Relaxed structures from a DFT study of a single Ru adatom on one layer of pseudomorphic Pt on Ru(0001)

They can include metastable forms and reference structures, such as a clean host or a free molecule. Learned potentials proposed many of the starting structures, and made any amorphous part.

A clean slab (Pt16Ru48), relaxed in r2SCAN+rVV10 with the first 32 atoms held:
64
Lattice="10.7864 0 0 5.3932 9.3413 0 0 0 21.9" pbc="T T F"
Ru 0 0 2
Ru 2.697 0 2
Ru 5.393 0 2
Ru 8.09 0 2
Ru 1.348 2.335 2
Ru 4.045 2.335 2
Ru 6.742 2.335 2
Ru 9.438 2.335 2
Ru 2.697 4.671 2
Ru 5.393 4.671 2
Ru 8.09 4.671 2
Ru 10.786 4.671 2
Ru 4.045 7.006 2
Ru 6.742 7.006 2
Ru 9.438 7.006 2
Ru 12.135 7.006 2
Ru 2.697 1.557 4.127
Ru 5.393 1.557 4.127
Ru 8.09 1.557 4.127
Ru 10.786 1.557 4.127
Ru 4.045 3.892 4.127
Ru 6.742 3.892 4.127
Ru 9.438 3.892 4.127
Ru 12.135 3.892 4.127
Ru 5.393 6.228 4.127
Ru 8.09 6.228 4.127
Ru 10.786 6.228 4.127
Ru 13.483 6.228 4.127
Ru 6.742 8.563 4.127
Ru 9.438 8.563 4.127
Ru 12.135 8.563 4.127
Ru 14.831 8.563 4.127
Ru 0 0 6.174
Ru 2.697 0 6.174
Ru 5.393 0 6.174
Ru 8.09 0 6.174
Ru 1.348 2.335 6.174
Ru 4.045 2.335 6.174
Ru 6.742 2.335 6.174
Ru 9.438 2.335 6.174
Ru 2.697 4.671 6.174
Ru 5.393 4.671 6.174
Ru 8.09 4.671 6.174
Ru 10.786 4.671 6.174
Ru 4.045 7.006 6.174
Ru 6.742 7.006 6.174
Ru 9.438 7.006 6.174
Ru 12.135 7.006 6.174
Pt 2.697 1.557 8.464
Pt 5.393 1.557 8.464
Pt 8.09 1.557 8.464
Pt 10.786 1.557 8.464
Pt 4.045 3.892 8.464
Pt 6.742 3.892 8.464
Pt 9.438 3.892 8.464
Pt 12.135 3.892 8.464
Pt 5.393 6.228 8.464
Pt 8.09 6.228 8.464
Pt 10.786 6.228 8.464
Pt 13.483 6.228 8.464
Pt 6.742 8.563 8.464
Pt 9.438 8.563 8.464
Pt 12.135 8.563 8.464
Pt 14.831 8.563 8.464

A clean slab (Pt16Ru48), relaxed in PBEsol with the first 32 atoms held:
64
Lattice="10.7644 0 0 5.3822 9.3222 0 0 0 21.8553" pbc="T T F"
Ru 0 0 1.996
Ru 2.691 0 1.996
Ru 5.382 0 1.996
Ru 8.073 0 1.996
Ru 1.345 2.33 1.996
Ru 4.037 2.33 1.996
Ru 6.728 2.33 1.996
Ru 9.419 2.33 1.996
Ru 2.691 4.661 1.996
Ru 5.382 4.661 1.996
Ru 8.073 4.661 1.996
Ru 10.764 4.661 1.996
Ru 4.037 6.992 1.996
Ru 6.728 6.992 1.996
Ru 9.419 6.992 1.996
Ru 12.11 6.992 1.996
Ru 2.691 1.554 4.118
Ru 5.382 1.554 4.118
Ru 8.073 1.554 4.118
Ru 10.764 1.554 4.118
Ru 4.037 3.884 4.118
Ru 6.728 3.884 4.118
Ru 9.419 3.884 4.118
Ru 12.11 3.884 4.118
Ru 5.382 6.215 4.118
Ru 8.073 6.215 4.118
Ru 10.764 6.215 4.118
Ru 13.456 6.215 4.118
Ru 6.728 8.545 4.118
Ru 9.419 8.545 4.118
Ru 12.11 8.545 4.118
Ru 14.801 8.545 4.118
Ru 0 0 6.165
Ru 2.691 0 6.165
Ru 5.382 0 6.165
Ru 8.073 0 6.165
Ru 1.345 2.33 6.165
Ru 4.037 2.33 6.165
Ru 6.728 2.33 6.165
Ru 9.419 2.33 6.165
Ru 2.691 4.661 6.165
Ru 5.382 4.661 6.165
Ru 8.073 4.661 6.165
Ru 10.764 4.661 6.165
Ru 4.037 6.992 6.165
Ru 6.728 6.992 6.165
Ru 9.419 6.992 6.165
Ru 12.11 6.992 6.165
Pt 2.691 1.554 8.443
Pt 5.382 1.554 8.443
Pt 8.073 1.554 8.443
Pt 10.764 1.554 8.443
Pt 4.037 3.884 8.443
Pt 6.728 3.884 8.443
Pt 9.419 3.884 8.443
Pt 12.11 3.884 8.443
Pt 5.382 6.215 8.443
Pt 8.073 6.215 8.443
Pt 10.764 6.215 8.443
Pt 13.456 6.215 8.443
Pt 6.728 8.545 8.443
Pt 9.419 8.545 8.443
Pt 12.11 8.545 8.443
Pt 14.801 8.545 8.443

A clean slab (Pt16Ru48), relaxed in RPBE with the first 32 atoms held:
64
Lattice="10.9376 0 0 5.4688 9.4723 0 0 0 22.207" pbc="T T F"
Ru 0 0 2.028
Ru 2.734 0 2.028
Ru 5.469 0 2.028
Ru 8.203 0 2.028
Ru 1.367 2.368 2.028
Ru 4.102 2.368 2.028
Ru 6.836 2.368 2.028
Ru 9.57 2.368 2.028
Ru 2.734 4.736 2.028
Ru 5.469 4.736 2.028
Ru 8.203 4.736 2.028
Ru 10.938 4.736 2.028
Ru 4.102 7.104 2.028
Ru 6.836 7.104 2.028
Ru 9.57 7.104 2.028
Ru 12.305 7.104 2.028
Ru 2.734 1.579 4.184
Ru 5.469 1.579 4.184
Ru 8.203 1.579 4.184
Ru 10.938 1.579 4.184
Ru 4.102 3.947 4.184
Ru 6.836 3.947 4.184
Ru 9.57 3.947 4.184
Ru 12.305 3.947 4.184
Ru 5.469 6.315 4.184
Ru 8.203 6.315 4.184
Ru 10.938 6.315 4.184
Ru 13.672 6.315 4.184
Ru 6.836 8.683 4.184
Ru 9.57 8.683 4.184
Ru 12.305 8.683 4.184
Ru 15.039 8.683 4.184
Ru 0 0 6.257
Ru 2.734 0 6.257
Ru 5.469 0 6.257
Ru 8.203 0 6.257
Ru 1.367 2.368 6.257
Ru 4.102 2.368 6.257
Ru 6.836 2.368 6.257
Ru 9.57 2.368 6.257
Ru 2.734 4.736 6.257
Ru 5.469 4.736 6.257
Ru 8.203 4.736 6.257
Ru 10.938 4.736 6.257
Ru 4.102 7.104 6.257
Ru 6.836 7.104 6.257
Ru 9.57 7.104 6.257
Ru 12.305 7.104 6.257
Pt 2.734 1.579 8.585
Pt 5.469 1.579 8.585
Pt 8.203 1.579 8.585
Pt 10.938 1.579 8.585
Pt 4.102 3.947 8.585
Pt 6.836 3.947 8.585
Pt 9.57 3.947 8.585
Pt 12.305 3.947 8.585
Pt 5.469 6.315 8.585
Pt 8.203 6.315 8.585
Pt 10.938 6.315 8.585
Pt 13.672 6.315 8.585
Pt 6.836 8.683 8.585
Pt 9.57 8.683 8.585
Pt 12.305 8.683 8.585
Pt 15.039 8.683 8.585
